Relaxed structures from a DFT study of gaseous toluene

They can include metastable forms and fragments. An ion may have rearranged or come apart. Learned potentials proposed many of the starting structures.

The neutral form of the molecule with SMILES Cc1ccccc1 (7 C and 8 H atoms, singlet), relaxed in ωB97X-D3(BJ):
15
pbc="F F F"
C 2.232 0.025 0.011
C 0.722 0.005 0.021
C -0.012 1.17 0.282
C -1.408 1.16 0.261
C -2.097 -0.021 -0.021
C -1.378 -1.19 -0.281
C 0.018 -1.174 -0.259
H 2.648 -0.938 0.342
H 2.614 0.218 -1.006
H 2.627 0.815 0.668
H 0.52 2.1 0.508
H -1.961 2.081 0.467
H -3.19 -0.033 -0.033
H -1.907 -2.121 -0.501
H 0.573 -2.096 -0.46

The cation of the molecule with SMILES Cc1ccccc1 (7 C and 8 H atoms, charge +1, doublet), relaxed in ωB97X-D3(BJ):
15
pbc="F F F"
C 2.206 0.021 0.028
C 0.729 0.006 0.035
C -0.015 1.21 0.304
C -1.385 1.195 0.279
C -2.07 -0.02 -0.018
C -1.355 -1.222 -0.291
C 0.014 -1.211 -0.267
H 2.63 -0.946 0.338
H 2.532 0.182 -1.022
H 2.623 0.843 0.626
H 0.533 2.128 0.53
H -1.96 2.101 0.485
H -3.164 -0.029 -0.039
H -1.905 -2.14 -0.515
H 0.587 -2.119 -0.472

The neutral form of the molecule with SMILES Cc1[c]cccc1 (7 C and 7 H atoms, doublet), relaxed in ωB97X-D3(BJ):
14
pbc="F F F"
C 2.281 0.014 -0.244
C 0.78 0.09 -0.093
C 0.076 1.281 -0.163
C -1.286 1.445 -0.039
C -2.043 0.283 0.181
C -1.402 -0.954 0.264
C -0.013 -1.049 0.13
H 2.784 0.6 0.542
H 2.632 -1.026 -0.176
H 2.599 0.424 -1.215
H -1.764 2.427 -0.107
H -3.13 0.352 0.287
H -1.989 -1.86 0.436
H 0.474 -2.028 0.199

The cation of the molecule with SMILES Cc1[c]cccc1 (7 C and 7 H atoms, charge +1, singlet), relaxed in ωB97X-D3(BJ):
14
pbc="F F F"
C 2.333 0.022 -0.252
C 0.839 0.09 -0.099
C -0.049 1.078 -0.124
C -1.321 1.478 -0.037
C -2.067 0.289 0.186
C -1.415 -0.946 0.265
C -0.031 -1.038 0.129
H 2.819 0.631 0.524
H 2.664 -1.019 -0.152
H 2.628 0.402 -1.241
H -1.744 2.482 -0.112
H -3.152 0.389 0.289
H -1.995 -1.856 0.436
H 0.49 -2.001 0.188

The anion of the molecule with SMILES Cc1[c]cccc1 (7 C and 7 H atoms, charge -1, singlet), relaxed in ωB97X-D3(BJ):
14
pbc="F F F"
C 2.25 -0.006 -0.24
C 0.741 0.128 -0.095
C 0.164 1.428 -0.192
C -1.243 1.422 -0.041
C -2.024 0.274 0.183
C -1.406 -0.975 0.269
C -0.012 -1.037 0.127
H 2.763 0.599 0.527
H 2.595 -1.053 -0.149
H 2.577 0.387 -1.217
H -1.789 2.38 -0.098
H -3.115 0.354 0.291
H -1.991 -1.887 0.443
H 0.49 -2.014 0.193
